Relaxed structures from a DFT study of randomly placed interstitial B atoms in Ti (P63/mmc); 3.1 per 100 lattice sites

They can include metastable forms, forms that only their symmetry keeps from distorting, and reference structures, such as a clean host or a free molecule. Many lattices were held, and may come from another functional. Learned potentials proposed many of the starting structures, and made any amorphous part.

A periodic cell (6 B and 192 Ti atoms), relaxed in PBEsol with the lattice free:
198
Lattice="11.6465 -0.0076 9.3109 -5.7857 -10.0574 9.2719 5.7998 -10.0666 -9.2728" pbc="T T T"
Ti 4.322 -9.208 -5.801
Ti 7.249 -9.223 -5.821
Ti 5.758 -11.711 -5.715
Ti 2.864 -13.392 -3.496
Ti 5.793 -13.408 -3.463
Ti 7.218 -10.892 -3.453
Ti 5.836 -8.377 -3.503
Ti 8.681 -8.431 -3.528
Ti 2.87 -8.307 -3.487
Ti 4.379 -5.893 -3.531
Ti 4.344 -10.889 -3.432
Ti 10.178 -10.858 -3.444
Ti 13.176 -9.147 -1.371
Ti 2.946 -16.795 -1.185
Ti 1.467 -14.278 -1.161
Ti 4.345 -14.304 -1.219
Ti 7.297 -14.314 -1.195
Ti 8.635 -11.732 -1.16
Ti 11.525 -11.738 -1.174
Ti 4.344 -9.145 -1.23
Ti 10.159 -9.135 -1.17
Ti 8.599 -6.777 -1.247
Ti 5.806 -6.726 -1.179
Ti 1.446 -4.169 -1.163
Ti 4.394 -4.211 -1.221
Ti 2.887 -11.782 -1.135
Ti 5.793 -11.762 -1.138
Ti 7.231 -9.281 -1.117
Ti 1.519 -9.209 -1.079
Ti 2.919 -6.657 -1.149
B 11.829 -9.916 0.098
Ti 9.988 -5.853 0.893
Ti 11.73 -13.583 0.993
Ti 5.885 -13.505 1.038
Ti 4.291 -10.756 0.99
Ti 2.978 -3.395 1.031
Ti 1.402 -0.801 1.023
Ti -0.047 -18.446 1.12
Ti 2.911 -18.435 1.148
Ti 1.471 -15.974 1.114
Ti 4.381 -15.973 1.112
Ti 0.002 -13.416 1.118
Ti 2.963 -13.441 1.089
Ti 8.819 -13.381 1.13
Ti 10.038 -10.743 1.117
Ti 14.373 -8.556 1.117
Ti 4.393 -5.858 1.149
Ti -0.035 -3.364 1.073
Ti 7.333 -15.936 1.155
Ti 1.418 -10.911 1.15
Ti 15.939 -10.924 1.184
Ti 0.01 -8.365 1.159
Ti 5.778 -8.373 1.169
Ti 8.633 -8.36 1.178
Ti 2.936 -8.333 1.166
Ti 1.464 -5.876 1.16
Ti 7.214 -5.918 1.208
Ti 5.802 -3.36 1.192
Ti 7.137 -10.949 1.264
Ti 11.539 -8.165 1.405
Ti 12.944 -11.098 1.514
B 10.508 -12.459 2.345
B 4.507 -12.424 2.309
B 11.495 -5.329 2.326
B 1.506 -2.516 2.322
Ti 0.04 -16.794 3.44
Ti 8.78 -16.785 3.445
Ti -1.466 -14.281 3.441
Ti 1.427 -14.294 3.415
Ti 4.47 -14.315 3.438
Ti -0.048 -11.743 3.447
Ti 14.546 -6.756 3.448
Ti 8.858 -6.669 3.432
Ti 4.409 -19.27 3.464
Ti 5.854 -16.769 3.471
Ti 2.961 -16.749 3.479
Ti 7.335 -14.243 3.494
Ti 13.064 -14.214 3.483
Ti 2.842 -11.734 3.542
Ti 4.38 -9.303 3.515
Ti -1.414 -9.226 3.503
Ti 1.452 -9.189 3.455
Ti 7.331 -9.2 3.541
Ti 5.832 -6.763 3.517
Ti 0.011 -6.728 3.474
Ti 2.943 -6.742 3.489
Ti -1.469 -4.204 3.499
Ti 4.373 -4.218 3.495
Ti 7.246 -4.183 3.538
Ti 5.796 -1.676 3.515
Ti 10.181 -14.289 3.555
Ti 8.753 -11.753 3.555
Ti 14.597 -11.744 3.578
Ti 10.208 -9.261 3.587
Ti 13.102 -9.242 3.594
Ti 1.447 -4.245 3.604
Ti 10.146 -4.125 3.579
Ti 2.958 -1.629 3.626
Ti 5.865 -11.718 3.792
Ti 11.72 -11.712 3.926
Ti 11.67 -6.824 3.851
Ti 3.027 -13.534 5.572
Ti 8.843 -18.41 5.735
Ti 1.469 -15.926 5.741
Ti 0.066 -13.387 5.72
Ti 1.363 -10.823 5.712
Ti 5.796 -18.41 5.793
Ti 4.425 -15.962 5.809
Ti 7.359 -15.988 5.777
Ti 10.2 -15.946 5.814
Ti 13.164 -15.922 5.804
Ti 5.885 -13.519 5.839
Ti -2.875 -13.394 5.771
Ti -1.454 -10.9 5.801
Ti 5.812 -8.474 5.823
Ti -2.889 -8.378 5.767
Ti 0.017 -8.357 5.807
Ti 2.928 -8.409 5.794
Ti 8.776 -8.318 5.824
Ti -1.397 -5.885 5.769
Ti 1.485 -5.929 5.813
Ti 4.374 -5.9 5.788
Ti 7.304 -5.908 5.773
Ti 2.945 -3.369 5.816
Ti 5.791 -3.368 5.795
Ti 11.667 -3.36 5.836
Ti 8.728 -3.286 5.847
Ti 7.251 -0.884 5.83
Ti 11.645 -13.519 5.908
Ti 8.747 -13.401 5.851
Ti 4.215 -10.982 5.935
Ti 7.326 -10.861 5.915
Ti 10.096 -10.87 5.935
Ti 10.145 -5.809 5.863
Ti 13.193 -5.83 5.855
Ti 13.22 -10.847 5.974
Ti 11.648 -8.532 5.971
B 1.73 -12.567 6.968
Ti 10.234 -19.264 8.125
Ti 8.831 -16.796 8.111
Ti 11.691 -16.757 8.091
Ti 5.891 -16.72 8.098
Ti 7.291 -14.256 8.111
Ti 4.268 -14.12 8.051
Ti -2.889 -11.73 8.101
Ti -4.32 -9.169 8.084
Ti -1.433 -9.225 8.124
Ti 1.478 -9.232 8.13
Ti 2.938 -6.757 8.117
Ti 0.05 -6.712 8.129
Ti 5.864 -6.705 8.114
Ti 8.761 -6.714 8.142
Ti 11.673 -6.679 8.145
Ti 4.352 -4.258 8.086
Ti 7.33 -4.243 8.052
Ti 10.158 -4.151 8.124
Ti 11.563 -1.663 8.112
Ti 1.466 -14.337 8.23
Ti 10.167 -14.283 8.184
Ti 0.038 -11.773 8.18
Ti 8.736 -11.756 8.209
Ti 5.865 -11.697 8.163
Ti 11.638 -11.72 8.155
Ti 4.434 -9.211 8.163
Ti 7.335 -9.2 8.17
Ti 10.189 -9.225 8.213
Ti 8.594 -1.637 8.246
Ti 2.986 -11.616 8.414
Ti 7.402 -15.927 10.339
Ti 10.244 -16.005 10.437
Ti 5.807 -13.465 10.411
Ti -1.47 -10.89 10.446
Ti 0.044 -8.378 10.432
Ti 2.933 -8.449 10.428
Ti 4.418 -5.915 10.416
Ti 7.334 -5.911 10.443
Ti 10.226 -5.879 10.444
Ti 2.877 -13.422 10.49
Ti 8.744 -13.433 10.467
Ti 4.477 -10.888 10.539
Ti 7.287 -10.927 10.487
Ti 10.194 -10.915 10.484
Ti 1.411 -10.845 10.519
Ti 5.856 -8.365 10.459
Ti 8.776 -8.397 10.487
Ti 8.763 -3.413 10.459
Ti 7.259 -14.27 12.787
Ti 2.913 -11.703 12.803
Ti 5.849 -11.741 12.836
Ti 8.738 -11.744 12.805
Ti 1.489 -9.193 12.79
Ti 4.429 -9.223 12.766
Ti 7.312 -9.23 12.759
Ti 5.868 -6.707 12.791
Ti 8.762 -6.689 12.769
Ti 4.318 -10.888 15.126
Ti 7.303 -10.877 15.102
Ti 5.885 -8.411 15.079

A periodic cell (6 B and 192 Ti atoms), relaxed in PBEsol with the lattice free:
198
Lattice="-8.6758 10.0738 -4.6365 -2.9175 5.0232 13.9282 11.6023 10.0899 -0.0299" pbc="T T T"
Ti -5.809 11.76 -3.495
Ti -2.887 11.766 -3.469
Ti -4.339 14.256 -3.488
Ti -1.43 14.268 -3.479
Ti 0.015 16.753 -3.47
Ti 2.889 16.856 -3.51
Ti 1.333 19.37 -3.519
Ti -7.303 9.282 -3.415
Ti -4.351 9.267 -3.414
Ti -2.882 3.415 -1.193
Ti -4.297 5.914 -1.156
Ti -1.419 5.891 -1.157
Ti -2.867 8.415 -1.157
Ti 4.24 10.833 -1.151
Ti -4.326 10.943 -1.162
Ti -1.423 10.925 -1.152
Ti -5.742 13.442 -1.174
Ti 2.95 13.386 -1.235
Ti -2.864 13.452 -1.151
Ti 0.007 13.461 -1.168
Ti 1.506 15.912 -1.167
Ti -1.445 15.977 -1.17
Ti 4.369 16.005 -1.199
Ti 2.916 18.499 -1.194
Ti 1.442 5.873 -1.145
Ti 2.948 8.328 -1.146
Ti -5.788 8.381 -1.096
Ti 0.01 8.408 -1.14
Ti -7.191 10.911 -1.15
Ti 1.469 10.969 -1.136
Ti 0.075 18.408 -1.118
Ti 5.844 13.581 -0.825
B 8.165 10.138 -0.088
Ti 5.929 11.461 0.963
Ti -0.033 1.693 1.148
Ti -1.366 4.234 1.122
Ti 1.459 4.191 1.126
Ti 0.028 6.763 1.148
Ti 1.481 9.249 1.126
Ti -4.332 9.285 1.138
Ti -8.747 11.794 1.089
Ti -5.795 11.781 1.139
Ti -2.895 11.791 1.148
Ti 0.013 11.77 1.144
Ti 8.682 11.892 1.141
Ti 1.445 14.243 1.106
Ti -7.177 14.296 1.137
Ti 4.172 14.435 1.087
Ti -0.013 16.777 1.133
Ti 2.931 16.898 1.109
Ti 1.474 19.308 1.137
Ti 2.875 6.683 1.182
Ti 5.744 6.664 1.16
Ti -2.93 6.803 1.167
Ti 4.285 9.141 1.194
Ti -7.255 9.244 1.16
Ti -1.448 9.246 1.167
Ti 3.006 11.813 1.159
Ti -4.31 14.276 1.169
Ti -1.427 14.281 1.173
Ti 7.478 14.427 1.167
Ti 5.839 16.708 1.167
Ti -2.89 16.759 1.191
Ti -1.464 19.275 1.158
Ti 7.151 9.033 1.431
Ti 5.772 13.413 2.979
Ti 0.094 3.364 3.432
Ti -1.435 5.978 3.386
Ti -5.749 8.39 3.449
Ti -1.462 10.911 3.428
Ti 1.514 10.89 3.424
Ti 4.418 10.886 3.435
Ti 10.169 10.881 3.404
Ti 7.311 10.97 3.435
Ti 0.044 13.429 3.448
Ti 2.971 13.422 3.419
Ti 8.863 13.41 3.426
Ti 1.483 16.042 3.352
Ti -0.018 18.471 3.439
Ti 1.449 21.013 3.416
Ti 1.414 5.866 3.493
Ti 4.337 5.853 3.497
Ti -2.94 8.391 3.479
Ti 0.016 8.446 3.47
Ti 2.856 8.388 3.499
Ti -7.218 10.889 3.458
Ti -4.306 10.909 3.451
Ti -2.826 13.449 3.525
Ti -5.702 13.464 3.469
Ti -1.413 15.921 3.504
Ti -4.356 15.96 3.501
Ti 4.307 15.977 3.47
Ti -2.898 18.461 3.486
Ti 2.929 18.499 3.472
Ti -4.312 5.672 3.629
Ti 5.699 8.329 3.567
Ti -8.553 13.429 3.562
B 7.046 12.914 4.619
Ti 4.733 14.164 5.537
Ti 1.641 14.414 5.514
Ti -1.308 4.42 5.601
Ti -8.76 11.675 5.673
Ti -0.004 11.697 5.666
Ti 8.607 11.689 5.746
Ti -5.764 11.784 5.707
Ti 0.034 16.806 5.736
Ti 5.888 16.871 5.719
Ti 1.429 19.319 5.735
Ti 2.906 6.723 5.791
Ti -2.851 6.808 5.781
Ti 0.014 6.821 5.787
Ti 4.282 9.226 5.828
Ti -4.346 9.272 5.811
Ti -1.472 9.274 5.787
Ti 1.432 9.259 5.821
Ti -2.876 11.767 5.794
Ti 2.89 11.766 5.789
Ti -7.119 14.336 5.764
Ti -4.251 14.289 5.811
Ti -2.871 16.748 5.793
Ti -5.791 16.816 5.818
Ti 2.923 16.82 5.764
Ti -4.35 19.269 5.818
Ti -1.466 19.261 5.802
Ti 4.386 19.331 5.764
Ti 5.752 11.61 5.852
Ti -1.261 14.228 5.88
Ti -10.003 14.258 5.896
Ti -0.019 21.736 5.87
Ti 7.518 14.375 6.118
B -1.608 2.803 6.951
B -7.33 12.55 7.008
B 1.318 12.877 6.953
Ti 1.331 15.721 7.935
Ti 4.523 15.819 7.879
Ti 0.017 18.427 8.049
Ti 2.849 18.499 8.023
Ti -1.469 5.779 8.092
Ti 1.444 5.905 8.098
Ti -5.891 8.356 8.122
Ti -2.899 8.381 8.147
Ti -0.05 8.406 8.148
Ti 2.862 8.377 8.136
Ti -4.348 10.92 8.138
Ti -1.477 10.899 8.132
Ti 7.228 10.854 8.15
Ti 5.832 13.355 8.084
Ti -4.381 15.959 8.144
Ti -1.52 15.953 8.122
Ti 7.266 16.051 8.142
Ti -2.924 18.428 8.121
Ti -5.813 18.476 8.146
Ti -1.438 20.941 8.142
Ti 1.464 21.024 8.091
Ti -0.014 23.551 8.135
Ti 4.31 10.866 8.19
Ti 1.451 10.992 8.173
Ti -5.787 13.442 8.243
Ti -2.926 13.467 8.166
Ti 3.029 13.465 8.16
Ti -7.273 15.965 8.153
Ti -7.246 10.808 8.308
Ti -8.751 13.484 8.332
Ti -0.17 13.417 8.383
Ti 8.673 13.437 8.471
Ti 2.932 16.63 9.926
Ti 5.835 16.819 10.349
Ti 1.382 19.387 10.309
Ti -2.875 6.648 10.437
Ti -0.01 6.714 10.424
Ti -4.426 9.239 10.404
Ti 5.831 11.718 10.421
Ti -2.898 11.78 10.44
Ti 4.44 14.235 10.387
Ti 0.064 16.768 10.35
Ti -1.459 19.275 10.396
Ti -1.496 9.236 10.451
Ti 1.459 9.236 10.451
Ti -5.788 11.712 10.484
Ti -0.046 11.677 10.492
Ti -8.734 11.769 10.489
Ti 2.909 11.781 10.52
Ti 1.525 14.213 10.461
Ti -4.341 14.293 10.493
Ti -1.49 14.33 10.547
Ti 7.223 14.301 10.476
Ti -2.896 16.802 10.461
Ti 4.138 19.115 10.558
B 1.87 17.603 11.52
Ti 4.088 16.184 12.324
Ti -2.947 8.369 12.722
Ti -0.02 8.391 12.743
Ti 5.818 13.362 12.688
Ti 7.112 15.934 12.715
Ti -1.508 5.888 12.774
Ti 1.431 10.914 12.782
Ti 4.354 10.883 12.77
Ti 3.014 13.55 12.885

A periodic cell (6 B and 192 Ti atoms), relaxed in PBEsol with the lattice free:
198
Lattice="1.4386 -2.5398 13.9344 -13.0616 -7.5476 0.0249 7.2684 -12.5843 -4.6317" pbc="T T T"
Ti -1.431 -16.045 -3.732
Ti 1.466 -15.943 -3.466
Ti 2.887 -13.413 -3.478
Ti 5.819 -13.43 -3.465
Ti 4.375 -10.916 -3.477
Ti -5.756 -18.456 -3.421
Ti -4.465 -15.855 -3.367
Ti -0.084 -13.476 -3.42
Ti -2.808 -18.554 -3.263
B -2.685 -15.145 -2.245
Ti -2.815 -11.665 -1.504
Ti -7.244 -14.328 -1.287
Ti -8.758 -11.678 -1.275
Ti -0.142 -16.68 -1.227
Ti 4.353 -14.265 -1.165
Ti -5.759 -11.753 -1.209
Ti 5.804 -11.779 -1.151
Ti 0.09 -11.684 -1.201
Ti 2.958 -11.743 -1.17
Ti -1.41 -9.177 -1.196
Ti 1.518 -9.176 -1.201
Ti 0.026 -6.668 -1.163
Ti 2.925 -6.683 -1.154
Ti 1.449 -4.167 -1.166
Ti -4.371 -19.365 -1.088
Ti -5.868 -16.838 -1.065
Ti -4.405 -14.322 -1.091
Ti 1.46 -14.214 -1.135
Ti -7.25 -9.205 -1.116
Ti -4.328 -9.223 -1.114
Ti 4.359 -9.246 -1.132
Ti -2.896 -6.702 -1.147
Ti -2.994 -16.858 -0.949
Ti -1.409 -14.073 -0.88
B -7.327 -12.62 0.033
B -4.008 -12.476 0.069
Ti -1.688 -11.05 0.846
Ti 1.414 -15.92 1.143
Ti 1.498 -10.87 1.073
Ti -0.006 -8.433 1.102
Ti -5.814 -18.479 1.203
Ti -1.404 -15.979 1.209
Ti -7.27 -15.915 1.237
Ti 2.942 -13.427 1.154
Ti 5.809 -13.435 1.166
Ti -10.156 -10.911 1.198
Ti 4.385 -10.895 1.178
Ti -11.607 -8.425 1.206
Ti -8.683 -8.381 1.202
Ti -2.918 -8.377 1.177
Ti 2.873 -8.385 1.187
Ti -5.792 -8.32 1.221
Ti -7.221 -5.871 1.191
Ti -4.346 -5.854 1.167
Ti -1.453 -5.882 1.162
Ti 1.433 -5.882 1.171
Ti -2.908 -3.36 1.172
Ti 0.001 -3.364 1.164
Ti -2.919 -18.528 1.277
Ti -4.415 -15.987 1.291
Ti -5.74 -13.367 1.305
Ti 0.069 -13.32 1.257
Ti -7.264 -10.874 1.327
Ti -4.456 -10.77 1.342
Ti -8.799 -13.456 1.359
Ti -2.856 -13.58 1.508
B -0.257 -10.295 2.283
Ti -2.831 -11.613 3.447
Ti -4.396 -19.323 3.51
Ti -1.426 -19.308 3.497
Ti -5.851 -16.845 3.542
Ti -2.911 -16.754 3.518
Ti 0.039 -16.835 3.491
Ti 2.92 -16.793 3.491
Ti 1.521 -14.311 3.486
Ti 4.368 -14.275 3.498
Ti 7.244 -14.289 3.489
Ti 2.893 -11.777 3.489
Ti 5.781 -11.772 3.489
Ti 1.34 -9.283 3.533
Ti -10.141 -9.23 3.501
Ti 4.298 -9.236 3.51
Ti -0.017 -6.683 3.498
Ti -5.822 -6.637 3.528
Ti -2.949 -6.647 3.499
Ti -4.418 -4.172 3.499
Ti -1.467 -4.191 3.483
Ti 1.453 -4.204 3.478
Ti -0.007 -1.71 3.483
Ti -4.471 -14.354 3.592
Ti -1.306 -14.427 3.554
Ti -7.283 -14.27 3.561
Ti -5.763 -11.758 3.62
Ti -8.73 -11.744 3.57
Ti -7.244 -9.188 3.551
Ti -4.392 -9.132 3.588
Ti -1.531 -9.069 3.568
Ti 2.834 -6.752 3.56
Ti -8.685 -6.743 3.574
Ti -0.002 -11.905 3.686
Ti -2.882 -13.438 5.612
Ti 0.087 -18.447 5.738
Ti -1.394 -10.769 5.705
Ti -4.375 -21.009 5.807
Ti -5.838 -18.473 5.832
Ti -2.948 -18.455 5.758
Ti -7.27 -15.95 5.837
Ti -4.383 -15.969 5.845
Ti -1.454 -16.025 5.82
Ti 1.502 -15.953 5.797
Ti 4.365 -15.956 5.82
Ti 2.921 -13.425 5.808
Ti 5.813 -13.435 5.81
Ti -10.178 -10.905 5.839
Ti 1.505 -10.912 5.833
Ti 4.355 -10.919 5.817
Ti -11.633 -8.417 5.835
Ti 2.895 -8.397 5.838
Ti -0.001 -8.318 5.841
Ti -4.35 -5.855 5.826
Ti -1.465 -5.861 5.807
Ti 1.438 -5.853 5.827
Ti -7.263 -5.836 5.79
Ti -0.016 -3.368 5.808
Ti -2.92 -3.338 5.796
Ti 0.054 -13.53 5.852
Ti -8.713 -13.43 5.868
Ti -5.829 -13.423 5.875
Ti -7.235 -10.887 5.857
Ti -4.29 -10.896 5.855
Ti -8.702 -8.41 5.854
Ti -5.83 -8.384 5.853
Ti -2.929 -8.324 5.871
B -1.517 -12.493 6.965
Ti -1.364 -19.239 7.866
Ti -4.353 -19.337 8.082
Ti -5.823 -16.804 8.138
Ti -2.917 -16.837 8.105
Ti 0.063 -16.758 8.096
Ti -7.257 -14.28 8.14
Ti -4.346 -14.251 8.115
Ti 4.386 -14.282 8.125
Ti 7.255 -14.288 8.127
Ti 5.794 -11.77 8.127
Ti -8.71 -11.735 8.136
Ti -10.19 -9.225 8.12
Ti 4.341 -9.239 8.135
Ti -5.795 -6.737 8.114
Ti -0.014 -6.71 8.145
Ti 2.882 -6.719 8.136
Ti -1.464 -4.21 8.129
Ti 1.434 -4.206 8.126
Ti 2.908 -16.8 8.164
Ti -1.477 -14.28 8.168
Ti 1.525 -14.32 8.164
Ti 2.918 -11.761 8.157
Ti -5.839 -11.717 8.175
Ti 0.045 -11.715 8.247
Ti -7.276 -9.245 8.175
Ti -4.393 -9.217 8.171
Ti -1.469 -9.225 8.175
Ti 1.458 -9.22 8.151
Ti -2.891 -6.719 8.153
Ti -3.001 -11.682 8.289
B -2.677 -20.107 9.3
Ti -1.511 -15.988 10.335
Ti -7.278 -15.939 10.448
Ti -4.362 -15.894 10.396
Ti -8.761 -13.397 10.427
Ti -5.816 -13.381 10.433
Ti -2.963 -13.367 10.406
Ti 0.111 -13.398 10.376
Ti 2.949 -13.45 10.432
Ti -10.193 -10.946 10.428
Ti -8.744 -8.439 10.432
Ti -4.335 -5.877 10.43
Ti -5.825 -18.54 10.457
Ti -7.298 -10.921 10.517
Ti -4.421 -10.865 10.534
Ti -1.46 -10.917 10.495
Ti 1.504 -10.867 10.471
Ti 4.4 -10.905 10.457
Ti -5.845 -8.381 10.481
Ti -2.932 -8.4 10.48
Ti -0.005 -8.405 10.461
Ti 2.911 -8.382 10.468
Ti -1.453 -5.888 10.456
Ti 1.426 -5.896 10.452
Ti -0.021 -3.375 10.456
Ti -10.178 -9.306 12.7
Ti -5.72 -6.737 12.717
Ti -8.743 -11.759 12.792
Ti -7.267 -9.195 12.814
Ti -4.368 -9.249 12.805
Ti -2.892 -6.712 12.78
Ti -0.008 -6.726 12.782
Ti -1.458 -4.215 12.783
Ti 1.436 -4.223 12.765
